Relaxed structures from a DFT study of PF3 adsorbed on Ru(0001) precovered with 7.5 O per nm²

They can include metastable forms and reference structures, such as a clean host or a free molecule. Learned potentials proposed many of the starting structures, and made any amorphous part.

A slab (F3O12PRu100), relaxed in rev-vdW-DF2 with the first 50 atoms held:
116
Lattice="13.5531 0 0 -6.7765 11.7373 0 0 0 22.5" pbc="T T F"
Ru 0 1.565 6
Ru 2.711 1.565 6
Ru 5.421 1.565 6
Ru 8.132 1.565 6
Ru 10.842 1.565 6
Ru -1.355 3.912 6
Ru 1.355 3.912 6
Ru 4.066 3.912 6
Ru 6.777 3.912 6
Ru 9.487 3.912 6
Ru -2.711 6.26 6
Ru 0 6.26 6
Ru 2.711 6.26 6
Ru 5.421 6.26 6
Ru 8.132 6.26 6
Ru -4.066 8.607 6
Ru -1.355 8.607 6
Ru 1.355 8.607 6
Ru 4.066 8.607 6
Ru 6.776 8.607 6
Ru -5.421 10.955 6
Ru -2.711 10.955 6
Ru 0 10.955 6
Ru 2.711 10.955 6
Ru 5.421 10.955 6
Ru 1.355 0.782 8.138
Ru 4.066 0.782 8.138
Ru 6.777 0.782 8.138
Ru 9.487 0.782 8.138
Ru 12.198 0.782 8.138
Ru 0 3.13 8.138
Ru 2.711 3.13 8.138
Ru 5.421 3.13 8.138
Ru 8.132 3.13 8.138
Ru 10.843 3.13 8.138
Ru -1.355 5.477 8.138
Ru 1.355 5.477 8.138
Ru 4.066 5.477 8.138
Ru 6.777 5.477 8.138
Ru 9.487 5.477 8.138
Ru -2.711 7.825 8.138
Ru 0 7.825 8.138
Ru 2.711 7.825 8.138
Ru 5.421 7.825 8.138
Ru 8.132 7.825 8.138
Ru -4.066 10.172 8.138
Ru -1.355 10.172 8.138
Ru 1.355 10.172 8.138
Ru 4.066 10.172 8.138
Ru 6.777 10.172 8.138
Ru 0.016 1.569 10.257
Ru 2.7 1.557 10.3
Ru 5.434 1.573 10.26
Ru 8.126 1.554 10.287
Ru 10.844 1.586 10.297
Ru -1.343 3.902 10.254
Ru 1.344 3.901 10.3
Ru 4.081 3.92 10.265
Ru 6.769 3.903 10.3
Ru 9.497 3.903 10.253
Ru 5.408 6.25 10.276
Ru -2.718 6.252 10.314
Ru -0.011 6.262 10.284
Ru 2.727 6.264 10.259
Ru 8.127 6.265 10.253
Ru -4.067 8.613 10.258
Ru -1.358 8.594 10.279
Ru 1.368 8.619 10.278
Ru 4.052 8.615 10.279
Ru 6.801 8.61 10.284
Ru -2.723 10.938 10.301
Ru 2.71 10.945 10.255
Ru 5.422 10.938 10.281
Ru -5.409 10.96 10.26
Ru 0.014 10.951 10.278
Ru 4.017 0.749 12.382
Ru 6.773 0.82 12.441
Ru 9.526 0.797 12.372
Ru 12.171 0.785 12.369
Ru 0.058 3.146 12.441
Ru 2.661 3.099 12.384
Ru 8.11 3.07 12.384
Ru 10.795 3.11 12.426
Ru 1.313 5.448 12.368
Ru 4.096 5.479 12.429
Ru 6.735 5.478 12.368
Ru 9.451 5.455 12.44
Ru -1.346 5.567 12.395
Ru -2.625 7.783 12.401
Ru -0.086 7.776 12.402
Ru 2.714 7.804 12.418
Ru 8.115 7.78 12.41
Ru 5.418 7.867 12.434
Ru 6.713 10.141 12.389
Ru -4.024 10.203 12.442
Ru -1.388 10.152 12.366
Ru 4.154 10.189 12.39
Ru 1.4 0.803 12.463
Ru 5.464 3.147 12.451
Ru 1.368 10.175 12.478
O -0.066 1.534 13.638
O 5.348 1.543 13.641
O 4.021 3.875 13.62
O -1.342 4.009 13.591
O 2.661 6.204 13.62
O 1.288 8.524 13.617
O -3.969 8.57 13.599
O -5.493 10.896 13.623
O -0.09 10.951 13.626
O 2.866 11.024 13.643
O 9.411 3.831 13.665
O 8.035 6.223 13.672
P 5.395 7.901 14.681
F 4.192 8.585 15.424
F 6.57 8.607 15.447
F 5.399 6.537 15.461

A slab (F3O12PRu100), relaxed in rev-vdW-DF2 with the first 50 atoms held:
116
Lattice="13.5531 0 0 -6.7765 11.7373 0 0 0 22.5" pbc="T T F"
Ru 0 1.565 6
Ru 2.711 1.565 6
Ru 5.421 1.565 6
Ru 8.132 1.565 6
Ru 10.842 1.565 6
Ru -1.355 3.912 6
Ru 1.355 3.912 6
Ru 4.066 3.912 6
Ru 6.777 3.912 6
Ru 9.487 3.912 6
Ru -2.711 6.26 6
Ru 0 6.26 6
Ru 2.711 6.26 6
Ru 5.421 6.26 6
Ru 8.132 6.26 6
Ru -4.066 8.607 6
Ru -1.355 8.607 6
Ru 1.355 8.607 6
Ru 4.066 8.607 6
Ru 6.776 8.607 6
Ru -5.421 10.955 6
Ru -2.711 10.955 6
Ru 0 10.955 6
Ru 2.711 10.955 6
Ru 5.421 10.955 6
Ru 1.355 0.782 8.138
Ru 4.066 0.782 8.138
Ru 6.777 0.782 8.138
Ru 9.487 0.782 8.138
Ru 12.198 0.782 8.138
Ru 0 3.13 8.138
Ru 2.711 3.13 8.138
Ru 5.421 3.13 8.138
Ru 8.132 3.13 8.138
Ru 10.843 3.13 8.138
Ru -1.355 5.477 8.138
Ru 1.355 5.477 8.138
Ru 4.066 5.477 8.138
Ru 6.777 5.477 8.138
Ru 9.487 5.477 8.138
Ru -2.711 7.825 8.138
Ru 0 7.825 8.138
Ru 2.711 7.825 8.138
Ru 5.421 7.825 8.138
Ru 8.132 7.825 8.138
Ru -4.066 10.172 8.138
Ru -1.355 10.172 8.138
Ru 1.355 10.172 8.138
Ru 4.066 10.172 8.138
Ru 6.777 10.172 8.138
Ru 1.359 3.908 10.249
Ru -0.008 1.561 10.295
Ru 2.715 1.578 10.297
Ru 5.433 1.567 10.26
Ru 8.117 1.564 10.302
Ru 10.847 1.568 10.256
Ru -1.363 3.904 10.294
Ru 4.063 3.912 10.271
Ru 6.767 3.909 10.286
Ru 9.493 3.912 10.261
Ru 0.009 6.247 10.296
Ru 5.415 6.244 10.258
Ru -2.711 6.269 10.252
Ru 2.721 6.262 10.264
Ru 8.143 6.26 10.289
Ru -4.056 8.607 10.255
Ru -1.367 8.601 10.301
Ru 1.368 8.611 10.261
Ru 4.054 8.596 10.276
Ru 6.795 8.626 10.284
Ru -5.414 10.946 10.255
Ru -2.721 10.945 10.305
Ru 2.704 10.936 10.302
Ru 5.423 10.947 10.257
Ru 0.016 10.961 10.264
Ru 6.79 5.512 12.318
Ru 9.428 0.746 12.389
Ru 1.373 0.801 12.371
Ru 4.026 0.768 12.38
Ru 12.18 0.813 12.444
Ru -0.029 3.111 12.378
Ru 5.458 3.136 12.436
Ru 8.064 3.127 12.381
Ru 10.864 3.097 12.443
Ru -1.329 5.475 12.372
Ru 4.094 5.495 12.427
Ru 9.456 5.461 12.429
Ru -0.029 7.796 12.374
Ru 2.73 7.836 12.425
Ru 5.474 7.798 12.433
Ru 8.095 7.777 12.388
Ru -1.412 10.137 12.386
Ru 4.043 10.124 12.372
Ru 6.741 10.177 12.41
Ru 6.814 0.806 12.451
Ru 2.648 3.079 12.461
Ru 1.276 5.445 12.457
Ru -2.662 7.85 12.452
Ru -4.015 10.189 12.455
Ru 1.397 10.192 12.451
O 5.368 1.525 13.634
O 4.092 3.911 13.629
O 9.398 3.868 13.627
O -2.634 6.224 13.634
O 2.704 6.268 13.636
O -4.138 8.556 13.632
O 1.301 8.579 13.628
O -0.062 10.917 13.616
O 5.344 10.912 13.642
O -5.408 11.029 13.628
O 10.757 1.515 13.659
O 1.228 3.838 13.7
P 5.556 7.737 14.671
F 5.821 6.354 15.38
F 6.634 8.587 15.433
F 4.295 8.179 15.495

A slab (F3O12PRu100), relaxed in rev-vdW-DF2 with the first 50 atoms held:
116
Lattice="13.5531 0 0 -6.7765 11.7373 0 0 0 22.5" pbc="T T F"
Ru 0 1.565 6
Ru 2.711 1.565 6
Ru 5.421 1.565 6
Ru 8.132 1.565 6
Ru 10.842 1.565 6
Ru -1.355 3.912 6
Ru 1.355 3.912 6
Ru 4.066 3.912 6
Ru 6.777 3.912 6
Ru 9.487 3.912 6
Ru -2.711 6.26 6
Ru 0 6.26 6
Ru 2.711 6.26 6
Ru 5.421 6.26 6
Ru 8.132 6.26 6
Ru -4.066 8.607 6
Ru -1.355 8.607 6
Ru 1.355 8.607 6
Ru 4.066 8.607 6
Ru 6.776 8.607 6
Ru -5.421 10.955 6
Ru -2.711 10.955 6
Ru 0 10.955 6
Ru 2.711 10.955 6
Ru 5.421 10.955 6
Ru 1.355 0.782 8.138
Ru 4.066 0.782 8.138
Ru 6.777 0.782 8.138
Ru 9.487 0.782 8.138
Ru 12.198 0.782 8.138
Ru 0 3.13 8.138
Ru 2.711 3.13 8.138
Ru 5.421 3.13 8.138
Ru 8.132 3.13 8.138
Ru 10.843 3.13 8.138
Ru -1.355 5.477 8.138
Ru 1.355 5.477 8.138
Ru 4.066 5.477 8.138
Ru 6.777 5.477 8.138
Ru 9.487 5.477 8.138
Ru -2.711 7.825 8.138
Ru 0 7.825 8.138
Ru 2.711 7.825 8.138
Ru 5.421 7.825 8.138
Ru 8.132 7.825 8.138
Ru -4.066 10.172 8.138
Ru -1.355 10.172 8.138
Ru 1.355 10.172 8.138
Ru 4.066 10.172 8.138
Ru 6.777 10.172 8.138
Ru 5.432 1.559 10.244
Ru 1.353 3.898 10.25
Ru -5.415 10.961 10.245
Ru 0.019 1.58 10.279
Ru 2.713 1.569 10.296
Ru 8.145 1.554 10.254
Ru 10.821 1.559 10.279
Ru -1.348 3.902 10.259
Ru 4.064 3.91 10.269
Ru 6.773 3.907 10.313
Ru 9.485 3.911 10.288
Ru -2.7 6.28 10.273
Ru -0.004 6.258 10.308
Ru 2.728 6.253 10.313
Ru 5.427 6.277 10.255
Ru 8.131 6.252 10.28
Ru -4.052 8.606 10.275
Ru -1.364 8.603 10.26
Ru 1.353 8.593 10.29
Ru 4.082 8.617 10.256
Ru 6.767 8.606 10.303
Ru -2.715 10.943 10.291
Ru 5.411 10.937 10.281
Ru 0.001 10.972 10.302
Ru 2.728 10.96 10.257
Ru 4.064 0.742 12.374
Ru 1.361 0.815 12.373
Ru 6.734 0.768 12.432
Ru 9.511 0.802 12.419
Ru 12.193 0.789 12.418
Ru 0.018 3.102 12.425
Ru 2.672 3.113 12.445
Ru 5.4 3.108 12.43
Ru 10.83 3.099 12.355
Ru 8.147 3.221 12.397
Ru 6.871 5.443 12.4
Ru 9.404 5.429 12.406
Ru -1.378 5.485 12.42
Ru 4.088 5.467 12.417
Ru 1.353 5.572 12.414
Ru 0.104 7.802 12.409
Ru 2.64 7.763 12.41
Ru 8.098 7.821 12.368
Ru 5.471 7.863 12.438
Ru -4.07 10.23 12.439
Ru -1.318 10.191 12.375
Ru 1.326 10.171 12.368
Ru 4.095 10.166 12.44
Ru 6.738 10.183 12.372
Ru -2.711 7.835 12.479
O 8.146 1.673 13.603
O -1.405 3.853 13.622
O 1.333 4.012 13.642
O -2.795 6.19 13.634
O 5.552 6.244 13.614
O 3.998 8.541 13.625
O -4.164 8.629 13.63
O -1.194 8.67 13.63
O 2.652 10.926 13.622
O -5.495 11.029 13.638
O 5.351 1.484 13.675
O 4.05 3.909 13.662
P 12.179 0.775 14.674
F -0.178 1.44 15.442
F 10.997 1.477 15.434
F 5.378 11.137 15.431

A slab (F3O12PRu100), relaxed in rev-vdW-DF2 with the first 50 atoms held:
116
Lattice="13.5531 0 0 -6.7765 11.7373 0 0 0 22.5" pbc="T T F"
Ru 0 1.565 6
Ru 2.711 1.565 6
Ru 5.421 1.565 6
Ru 8.132 1.565 6
Ru 10.842 1.565 6
Ru -1.355 3.912 6
Ru 1.355 3.912 6
Ru 4.066 3.912 6
Ru 6.777 3.912 6
Ru 9.487 3.912 6
Ru -2.711 6.26 6
Ru 0 6.26 6
Ru 2.711 6.26 6
Ru 5.421 6.26 6
Ru 8.132 6.26 6
Ru -4.066 8.607 6
Ru -1.355 8.607 6
Ru 1.355 8.607 6
Ru 4.066 8.607 6
Ru 6.776 8.607 6
Ru -5.421 10.955 6
Ru -2.711 10.955 6
Ru 0 10.955 6
Ru 2.711 10.955 6
Ru 5.421 10.955 6
Ru 1.355 0.782 8.138
Ru 4.066 0.782 8.138
Ru 6.777 0.782 8.138
Ru 9.487 0.782 8.138
Ru 12.198 0.782 8.138
Ru 0 3.13 8.138
Ru 2.711 3.13 8.138
Ru 5.421 3.13 8.138
Ru 8.132 3.13 8.138
Ru 10.843 3.13 8.138
Ru -1.355 5.477 8.138
Ru 1.355 5.477 8.138
Ru 4.066 5.477 8.138
Ru 6.777 5.477 8.138
Ru 9.487 5.477 8.138
Ru -2.711 7.825 8.138
Ru 0 7.825 8.138
Ru 2.711 7.825 8.138
Ru 5.421 7.825 8.138
Ru 8.132 7.825 8.138
Ru -4.066 10.172 8.138
Ru -1.355 10.172 8.138
Ru 1.355 10.172 8.138
Ru 4.066 10.172 8.138
Ru 6.777 10.172 8.138
Ru -1.362 3.912 10.23
Ru 8.122 6.249 10.25
Ru -1.344 8.61 10.247
Ru -5.426 10.97 10.248
Ru 2.727 10.961 10.241
Ru 0.022 1.567 10.285
Ru 2.706 1.558 10.258
Ru 5.426 1.554 10.26
Ru 8.139 1.554 10.26
Ru 10.821 1.562 10.287
Ru 1.352 3.926 10.294
Ru 4.059 3.926 10.305
Ru 6.786 3.923 10.305
Ru 9.501 3.917 10.269
Ru 2.721 6.248 10.258
Ru 5.427 6.238 10.255
Ru -2.698 6.272 10.326
Ru 0.002 6.262 10.261
Ru -4.059 8.612 10.262
Ru 1.343 8.595 10.301
Ru 4.075 8.617 10.293
Ru 6.795 8.601 10.315
Ru 5.419 10.928 10.267
Ru -2.713 10.964 10.328
Ru 0.004 10.97 10.297
Ru 1.328 0.821 12.414
Ru 9.505 0.805 12.417
Ru 12.191 0.782 12.407
Ru 0.003 3.114 12.366
Ru 10.842 3.138 12.361
Ru 2.667 3.175 12.386
Ru 5.42 3.192 12.39
Ru 8.177 3.155 12.372
Ru 6.785 5.419 12.444
Ru 9.506 5.447 12.375
Ru -1.397 5.468 12.434
Ru 1.402 5.457 12.439
Ru 2.704 7.845 12.375
Ru 8.162 7.816 12.426
Ru -2.691 7.851 12.44
Ru 0.001 7.881 12.425
Ru 5.441 7.918 12.404
Ru 1.35 10.135 12.369
Ru 4.131 10.106 12.391
Ru 6.701 10.137 12.398
Ru -4.077 10.183 12.427
Ru -1.322 10.23 12.397
Ru 4.089 0.773 12.455
Ru 6.732 0.775 12.454
Ru 4.074 5.428 12.461
O 2.686 1.649 13.639
O 8.147 1.635 13.631
O -1.361 3.831 13.647
O 8.194 6.177 13.645
O -0.003 6.264 13.614
O 5.443 6.345 13.614
O -5.525 10.95 13.621
O 2.728 10.857 13.591
O 5.412 1.669 13.667
O 2.737 6.331 13.656
O -4.057 8.621 13.675
O -1.315 8.729 13.671
P 12.165 0.786 14.662
F -0.205 1.47 15.434
F 10.971 1.473 15.416
F 5.379 11.15 15.428
